Relaxed structures: amorphous Nb91Hf9 oxide

A learned potential made each cell by melting and quenching, and DFT then relaxed it at 0 K.

A cell of the glass, with its volume free (Hf3Nb26O71), relaxed in r2SCAN+rVV10:
100
Lattice="11.473 0 0 0 11.473 0 0 0 11.473" pbc="T T T"
O 4.017 2.699 0.14
O 9.356 2.939 0.161
O 4.771 0.252 0.54
O 2.102 4.78 0.504
Nb 5.823 3.501 0.737
O 10.706 8.708 0.673
O 10.581 5.163 0.815
Nb 0.812 6 0.805
O 4.535 7.408 1.103
O 1.81 7.782 1.187
O 7.413 4.662 1.331
O 1.841 1.078 1.38
O 7.167 11.288 1.623
Nb 9.151 4.106 1.667
O 9.709 11.365 1.971
Nb 3.289 8.351 2.077
O 5.867 2.457 2.229
O 3.367 10.239 2.216
Nb 10.641 9.814 2.251
Nb 5.372 11.208 2.251
O 8.767 2.518 2.705
O 0.7 6.183 2.7
O 5.623 9.291 2.792
O 0.845 10.276 2.81
Nb 8.171 0.772 2.99
O 4.066 0.902 3.152
Hf 2.072 0.387 3.288
O 9.972 4.788 3.308
O 4.643 4.325 3.43
O 3.507 7.497 3.728
O 9.805 9.129 3.726
O 6.365 0.571 3.811
Nb 0.055 5.34 4.231
Hf 4.988 2.379 4.29
O 5.907 6.657 4.262
O 8.928 0.118 4.521
O 0.537 1.045 4.488
Nb 4.116 5.7 4.53
Nb 5.805 8.496 4.47
O 2.836 2.421 4.573
O 2.197 5.277 4.597
O 6.82 2.925 5.066
O 7.369 9.212 5.075
O 2.452 11.037 5.146
O 0.361 3.716 5.195
O 11.052 6.687 5.345
O 4.617 9.493 5.522
Nb 9.184 9.864 5.577
Nb 2.138 3.589 5.865
O 4.186 4.087 5.878
O 11.141 10.295 5.885
Nb 0.74 0.243 6.144
O 4.71 1.05 6.062
O 8.925 5.016 6.075
O 4.349 6.593 6.319
O 9.476 8.274 6.379
Nb 7.571 3.794 6.501
Nb 3.893 10.959 6.487
Nb 9.931 6.46 6.991
O 1.595 2.269 7.207
O 6.218 4.755 7.203
O 8.876 10.892 7.193
O 2.406 5.044 7.27
O 10.968 1.016 7.482
O 2.055 10.935 7.532
O 11.195 5.196 7.557
Nb 4.398 5.347 7.713
O 8.22 6.76 7.942
O 8.029 2.748 7.959
O 2.168 7.92 8.085
O 4.297 10.196 8.168
O 10.936 7.465 8.421
Hf 1.188 6.13 8.602
O 4.198 3.637 8.829
Nb 9.757 11.455 8.796
Nb 0.526 2.255 8.93
O 5.565 6.39 8.931
Nb 2.62 9.489 8.968
O 10.332 3.093 9.199
O 1.296 4.129 9.488
O 3.205 5.881 9.531
O 9.612 9.788 9.601
O 8.514 0.91 9.742
Nb 7.676 6.536 9.684
O 0.77 9.441 9.703
O 11.365 0.736 9.836
Nb 8.528 2.878 9.915
O 7.894 4.706 9.914
O 2.24 2.036 10.06
O 3.692 8.435 10.218
Nb 10.8 8.41 10.217
Nb 3.127 3.918 10.306
O 9.205 7.166 10.449
O 0.618 6.786 10.523
O 2.67 10.861 10.487
Nb 4.695 6.937 10.681
O 6.487 7.528 10.848
O 6.758 2.603 10.949
O 4.787 5.005 11.318
Nb 3.027 0.861 11.47

A cell of the glass, with its volume free (Hf2Nb26O69), relaxed in r2SCAN+rVV10:
97
Lattice="10.9894 0 0 0 10.9894 0 0 0 10.9894" pbc="T T T"
O 9.112 1.813 0.25
O 1.735 10.824 0.159
O 8.747 4.678 0.323
Nb 5.99 7.876 0.338
Nb 6.141 10.95 0.267
O 5.026 6.041 0.396
O 0.385 8.526 0.444
O 4.456 1.068 0.508
Nb 1.996 7.294 0.709
Nb 10.161 3.547 1.089
Nb 2.209 1.353 1.27
O 0.589 2.119 1.305
O 3.581 7.608 1.717
O 6.288 9.443 1.676
O 9.897 10.535 1.719
O 7.133 0.883 1.773
O 0.096 4.811 1.961
Nb 10.379 8.692 2.217
O 6.303 7.025 2.257
O 8.691 8.16 2.295
O 0.947 7.276 2.397
O 2.976 2.73 2.499
Nb 8.764 0.761 2.598
O 9.291 2.703 2.6
O 5.192 4.504 2.726
O 1.997 0.264 2.897
Nb 4.592 6.376 2.9
O 2.706 5.432 3.018
Nb 6.889 8.645 3.445
Nb 0.885 5.643 3.674
O 8.108 10.252 3.737
Nb 3.959 3.58 3.816
O 10.966 9.352 3.873
O 10.62 1.074 4
O 10.19 6.483 3.957
O 4.946 7.969 4.023
O 0.457 3.837 4.272
O 4.728 2.025 4.432
O 8.151 1.599 4.509
Nb 1.167 10.729 4.499
O 8.565 4.255 4.596
O 7.725 7.516 4.589
Nb 9.936 2.783 4.682
O 5.915 10.015 4.707
O 4.41 5.596 4.757
O 2.571 9.482 4.801
Nb 8.84 5.95 5.288
Nb 7.273 0.232 5.501
O 1.509 6.085 5.496
Nb 4.253 9.033 5.663
O 3.339 3.635 5.83
O 1.964 1.079 5.857
Hf 4.055 1.592 6.334
O 9.967 7.63 6.33
O 10.273 2.26 6.398
O 10.152 5.163 6.446
O 0.038 10.444 6.363
O 6.125 1.243 6.489
Nb 3.507 5.575 6.491
O 3.494 7.483 6.482
O 7.477 6.052 6.618
O 4.061 10.58 6.62
O 8.421 10.417 6.703
O 5.863 8.46 6.776
Nb 0.422 6.425 7.246
Nb 0.624 1.226 7.441
Nb 9.911 9.218 7.397
O 4.959 5.483 7.63
Nb 6.812 7.342 7.84
O 2.029 5.412 7.919
O 0.793 8.165 7.868
O 1.421 2.731 8.088
O 8.289 8.324 8.199
O 4.199 1.994 8.295
O 1.653 10.915 8.496
O 10.06 0.956 8.625
O 8.445 3.098 8.829
O 10.444 5.864 8.852
O 7.328 5.59 9.101
O 10.347 9.543 9.225
O 5.511 7.3 9.335
O 3.786 4.277 9.542
Nb 8.982 4.734 9.474
Hf 1.714 4.095 9.577
Nb 8.5 1.244 9.658
Nb 5.358 5.323 9.699
O 6.339 1.344 9.802
Nb 1.196 9.617 9.775
Nb 4.601 2.409 10.026
O 2.502 8.27 10.108
O 10.822 3.691 10.224
O 6.007 3.681 10.405
O 7.87 10.594 10.377
O 5.264 9.54 10.459
O 2.609 2.544 10.645
O 1.823 5.657 10.943
O 7.62 7.661 10.879

A cell of the glass, with its volume free (Hf3Nb26O71), relaxed in r2SCAN+rVV10:
100
Lattice="11.486 0 0 0 11.486 0 0 0 11.486" pbc="T T T"
O 11.039 0.832 0.001
Nb 11.268 2.7 0.013
O 4.095 3.156 0.072
Nb 8.846 7.957 0.174
O 9.876 9.653 0.202
Nb 0.065 10.467 0.341
Nb 6.985 5.284 0.538
Nb 0.754 6.773 0.524
O 1.991 10.847 0.738
O 1.502 2.812 0.905
O 9.015 5.378 0.872
O 7.027 7.214 0.984
O 0.639 8.509 1.082
O 5.215 5.467 1.511
Nb 3.221 2.528 1.564
O 10.48 3.309 1.639
O 3.962 0.772 1.72
O 1.912 5.8 1.697
O 7.454 4.02 2.043
O 9.077 8.17 2.093
O 10.991 6.228 2.281
O 6.474 9.777 2.286
O 0.149 11.064 2.374
Nb 2.22 11.202 2.545
Nb 9.446 4.592 2.636
O 6.414 1.4 2.942
Hf 7.122 8.048 2.865
O 3.584 10.009 2.946
O 3.831 3.515 3.031
Hf 5.282 11.16 3.033
O 2.035 1.591 3.133
Nb 4.714 5.552 3.291
Nb 1.204 5.521 3.504
O 8.612 6.144 3.48
O 5.518 7.178 3.7
Nb 7.107 2.879 3.751
O 8.941 3.07 3.833
Nb 10.217 7.467 3.787
O 10.661 9.183 3.917
O 3.03 5.908 4.023
O 10.932 4.64 4.053
O 6.032 4.513 4.188
O 8.925 11.461 4.233
O 0.68 7.04 4.331
Hf 10.953 11.188 4.328
O 3.954 0.64 4.542
O 1.539 10.796 4.544
O 1.576 3.783 4.645
O 8.129 8.569 4.583
O 6.128 10.681 4.812
Nb 2.956 2.297 4.896
O 11.059 1.604 5.083
Nb 7.858 10.325 5.219
O 6.851 2.682 5.627
Nb 11.211 3.353 5.612
O 3.762 9.001 5.594
O 10.006 6.959 5.663
O 4.211 3.301 5.781
Nb 2.934 10.708 5.908
O 4.815 5.885 6.205
O 10.609 10.42 6.234
O 2.292 1.325 6.362
Nb 5.899 4.209 6.383
O 9.761 4.227 6.379
O 7.41 5.409 6.497
Nb 4.489 7.65 6.723
Nb 9.101 6.047 6.969
O 7.808 10.492 7.048
O 0.782 3.309 7.131
O 4.43 11.197 7.156
O 1.864 10.202 7.287
O 5.932 8.341 7.544
O 8.402 7.641 7.855
O 3.118 7.541 7.964
Nb 11.134 10.29 7.993
O 0.357 8.436 8.133
O 0.171 0.632 8.237
O 5.837 3.781 8.15
Nb 1.56 1.955 8.394
O 10.11 5.598 8.55
Nb 7.658 9.261 8.558
O 3.26 3.289 8.83
O 9.495 10.032 8.809
Nb 4.473 11.153 8.979
O 2.786 0.748 9.12
Nb 1.937 8.567 9.15
O 6.189 10.393 9.182
O 3.46 9.673 9.608
O 5.266 1.359 9.713
Nb 4.815 3.127 9.729
O 0.769 2.769 9.831
O 0.713 9.992 10.057
Nb 9.818 5.227 10.351
O 8.076 6.159 10.433
O 7.755 8.816 10.424
O 9.657 3.372 10.508
O 1.822 7.25 10.473
O 6.213 4.297 10.708
O 10.443 7.167 10.983
O 0.055 4.989 11.232

A cell of the glass, with its volume free (Hf2Nb26O69), relaxed in r2SCAN+rVV10:
97
Lattice="11.3533 0 0 0 11.3533 0 0 0 11.3533" pbc="T T T"
O 7.799 3.904 0.102
O 5.915 5.704 0.236
O 2.853 9.872 0.419
Nb 9.347 2.722 0.492
O 10.571 6.615 0.691
O 5.001 8.367 0.712
O 10.226 9.701 0.697
Nb 0.996 9.742 0.797
O 8.03 1.094 0.911
O 3.152 6.342 0.931
Nb 5.918 1.172 1.044
Nb 1.302 6.375 1.009
O 6.131 10.528 1.115
O 5.716 3.033 1.386
O 10.111 4.137 1.355
O 10.413 1.445 1.469
O 8.357 7.039 1.587
Nb 4.3 10.061 1.642
O 4.192 0.596 1.729
Hf 6.764 8.383 1.771
Nb 9.155 10.914 1.771
Nb 6.221 4.809 1.964
O 1.057 8.202 1.973
O 0.886 11.125 1.951
Nb 9.67 5.792 2.408
O 0.695 5.674 2.626
O 8.088 9.694 2.568
O 7.894 4.808 2.697
O 5.838 6.692 2.683
O 2.903 9.753 3.023
O 6.497 1.171 3.148
O 0.608 2.976 3.153
O 5.402 9.272 3.204
Nb 0.101 1.218 3.295
O 4.927 4.57 3.363
O 9.941 11.243 3.38
O 10.287 7.21 3.532
O 2.844 6.86 3.865
O 9.953 4.664 4.035
Nb 0.788 7.134 4.116
Nb 4.534 6.239 4.241
O 1.481 0.526 4.495
Nb 2.356 10.214 4.656
Nb 5.965 1.069 4.827
O 10.501 1.944 4.83
O 0.952 8.941 4.804
Nb 11.239 3.713 4.924
O 4.37 11.114 4.854
O 4.413 2.264 4.965
O 5.636 7.518 5.16
O 1.773 3.395 5.321
O 0.558 5.867 5.349
Nb 5.42 9.452 5.272
O 6.813 10.747 5.333
O 6.983 2.477 5.743
O 3.442 9.037 5.728
O 4.088 5.09 5.777
Nb 3.365 3.149 6.179
O 10.744 3.529 6.9
O 5.35 9.548 7.239
O 4.053 7.157 7.259
O 4.961 3.683 7.526
O 3.121 1.876 7.59
Nb 7.014 2.734 7.603
O 2.413 4.505 7.626
O 11.337 0.716 7.823
O 5.763 1.288 7.879
O 8.631 1.797 7.932
Nb 4.041 5.47 7.905
O 1.639 8.192 7.863
Nb 3.663 8.986 7.853
O 2.561 10.612 7.856
Nb 10.451 2.271 8.203
O 7.736 4.455 8.181
O 0.348 5.522 8.877
Nb 1.634 0.423 8.993
Nb 0.699 7.35 9.141
Nb 4.5 2.078 9.157
O 0.955 2.534 9.24
O 5.47 5.894 9.233
O 2.858 6.141 9.479
O 10.334 8.091 9.511
O 6.202 3.151 9.555
Nb 1.71 4.256 9.553
O 4.062 8.549 9.576
O 3.545 3.665 9.815
O 3.079 1.027 10
Nb 7.049 4.858 9.955
O 9.922 2.669 10.096
O 8.357 6.275 10.144
O 0.859 10.714 10.265
O 5.443 1.133 10.63
Hf 4.369 6.927 10.8
O 1.295 7.831 10.867
Nb 9.187 7.686 11.041
O 1.225 4.744 11.293
O 7.721 8.748 11.253

A cell of the glass, with its volume free (Hf3Nb26O71), relaxed in r2SCAN+rVV10:
100
Lattice="11.2963 0 0 0 11.2963 0 0 0 11.2963" pbc="T T T"
O 8.924 8.529 0.128
O 0.208 9.352 0.317
O 1.833 4.217 0.419
O 9.133 4.671 0.356
Nb 11.008 4.838 0.389
O 11.045 2.774 0.534
O 6.569 9.337 0.516
O 4.813 6.019 0.643
O 3.734 2.159 0.832
O 2.468 8.531 0.988
O 9.605 0.076 1.061
Nb 1.932 10.389 1.124
O 0.793 6.38 1.289
O 6.285 3.355 1.385
Hf 7.627 7.882 1.67
O 8.832 2.382 1.833
Nb 2.672 3.294 1.802
Nb 7.936 4.023 1.792
Nb 10.618 1.633 1.91
O 7.126 5.909 1.934
O 0.642 0.136 1.952
O 9.514 7.03 2.006
O 3.412 10.914 2.266
O 10.818 4.658 2.393
Nb 5.101 6.225 2.563
O 5.764 7.905 2.624
O 1.317 2.471 2.763
O 3.73 4.413 2.824
Nb 10.87 6.479 3.056
O 3.457 6.985 3.327
O 0.654 8.159 3.335
O 8.174 8.699 3.479
O 4.406 1.897 3.73
O 8.252 4.174 3.691
O 10.505 1.855 3.843
Nb 3.723 0.183 4.032
O 5.767 5.168 4.037
Nb 2.22 7.897 4.342
O 1.12 5.883 4.418
O 9.762 6.698 4.621
O 2.888 9.562 4.561
O 2.17 0.826 4.753
Hf 4.437 3.68 4.802
Nb 0.747 2.191 4.886
O 2.304 3.51 5.001
Nb 8.461 8.011 5.173
O 5.12 10.787 5.213
Nb 7.501 4.716 5.3
O 7.346 6.569 5.734
O 3.738 5.34 5.847
O 6.229 3.55 5.865
Nb 1.626 5.121 6.013
O 4.998 7.842 5.973
O 0.219 3.655 6.102
O 2.189 7.287 6.208
O 7.159 9.346 6.206
O 0.239 1.074 6.292
O 4.049 2.369 6.447
O 9.532 8.855 6.45
O 8.892 4.306 6.541
Nb 5.253 9.659 6.702
O 0.129 5.77 7.201
Nb 3.936 6.846 7.186
O 3.92 10.973 7.524
O 9.462 11.237 7.626
Nb 10.259 4.482 7.833
Nb 3.413 1.583 7.913
O 2.554 5.435 7.941
Nb 8.351 9.615 7.887
O 3.815 8.63 7.958
Nb 10.991 0.864 8.124
O 1.722 0.269 8.306
O 6.351 10.187 8.282
O 10.393 2.59 8.377
O 7.773 7.871 8.452
O 2.156 2.875 8.608
O 5.11 6.266 8.594
O 9.178 5.552 8.91
O 9.913 8.835 9.128
Nb 2.81 10.074 9.091
O 4.681 1.743 9.207
O 1.582 8.782 9.428
Nb 2.273 4.531 9.619
O 0.303 4.486 9.758
Nb 9.002 7.281 9.824
O 8.174 10.497 9.821
O 10.865 0.11 9.884
O 4.425 9.993 10.112
O 6.564 4.075 10.165
O 4.046 4.176 10.235
Nb 5.722 5.684 10.309
O 2.383 6.411 10.3
Nb 6.261 10.45 10.431
O 10.786 6.723 10.608
O 7.238 6.761 10.722
O 2.293 11.108 10.806
Hf 5.333 2.585 10.974
Nb 9.872 10.219 10.967
Nb 1.254 7.616 11.124
O 6.272 0.829 11.171

A cell of the glass, with its volume free (Hf3Nb26O71), relaxed in r2SCAN+rVV10:
100
Lattice="11.3993 0 0 0 11.3993 0 0 0 11.3993" pbc="T T T"
O 0.064 7.651 0.21
O 6.909 10.786 0.166
O 0.742 4.358 0.36
O 1.043 1.656 0.477
O 4.503 9.59 0.57
Nb 4.908 7.451 0.771
O 5.41 1.417 0.864
O 8.015 4.109 0.948
O 6.326 6.175 0.851
Nb 4.17 3.956 1.029
O 3.725 5.728 1.048
O 3.326 0.11 1.255
Nb 6.843 2.619 1.362
O 9.597 0.44 1.52
O 2.393 8.396 1.652
Nb 1.969 1.298 2
O 2.884 2.956 2.105
Nb 0.023 4.545 2.172
O 10.586 6.025 2.186
O 5.559 3.726 2.277
O 10.039 3.269 2.499
O 4.777 8.094 2.457
Nb 3.5 9.832 2.492
O 7.723 1.723 2.669
O 1.622 10.715 2.767
O 5.139 10.77 3.031
Nb 9.68 1.528 3.135
O 0.363 1.558 3.113
O 1.072 4.583 3.794
O 10.28 11.28 4.142
O 2.651 1.061 4.176
O 3.391 9.552 4.395
Nb 0.701 11.319 4.454
O 6.234 8.66 4.678
Nb 5.553 10.513 4.84
O 9.051 1.994 4.902
O 7.211 11.333 4.99
O 1.15 6.801 5.239
O 0.893 9.647 5.248
O 3.827 7.312 5.518
Nb 1.353 4.841 5.664
Nb 2.18 8.276 5.681
O 4.64 0.62 5.783
O 2.604 3.39 5.774
O 0.974 1.001 6.042
Nb 2.835 1.513 5.983
Nb 5.572 7.704 6.133
O 5.77 5.71 6.187
Nb 8.318 0.876 6.276
O 11.267 4.157 6.454
O 5.277 9.72 6.718
O 9.324 10.909 6.935
O 8.506 5.081 7.026
O 2.279 5.699 7.233
O 2.851 11.187 7.326
O 7.036 7.449 7.383
O 6.767 0.897 7.464
O 8.811 2.322 7.546
O 2.234 8.381 7.518
Nb 6.827 5.328 7.684
O 3.852 2.073 7.798
Hf 4.879 0.138 7.969
Hf 9.921 3.98 7.998
O 4.666 7.651 8.142
O 6.027 3.605 8.234
O 0.084 10.398 8.308
Nb 3 6.705 8.589
O 10.224 8.196 8.77
O 7.918 9.284 8.789
Nb 9.635 10.121 8.763
Nb 1.759 11.006 8.91
O 2.117 3.666 9.008
O 10.833 5.467 8.951
Hf 7.416 2.156 9.146
O 4.1 5.186 9.095
Nb 6.308 8.401 9.147
Nb 4.199 3.301 9.242
O 1.235 1.232 9.336
O 8.75 0.447 9.407
O 6.605 6.196 9.427
O 5.486 10.135 9.374
O 8.202 4.09 9.494
O 5.553 1.401 9.637
O 10.749 2.956 9.59
O 1.416 6.945 9.687
O 3.536 0.029 9.841
Nb 10.658 6.943 9.997
Nb 1.018 3.011 10.336
O 1.608 9.825 10.501
O 3.59 7.55 10.605
O 9.804 10.063 10.695
O 3.325 2.911 10.942
O 9.015 6.449 10.87
O 5.646 3.849 11.002
Nb 7.523 5.32 11.016
O 6.328 8.214 10.951
O 7.859 1.857 11.164
Nb 4.915 11.29 11.197
Nb 1.824 8.206 11.287
Nb 8.608 0.005 11.365
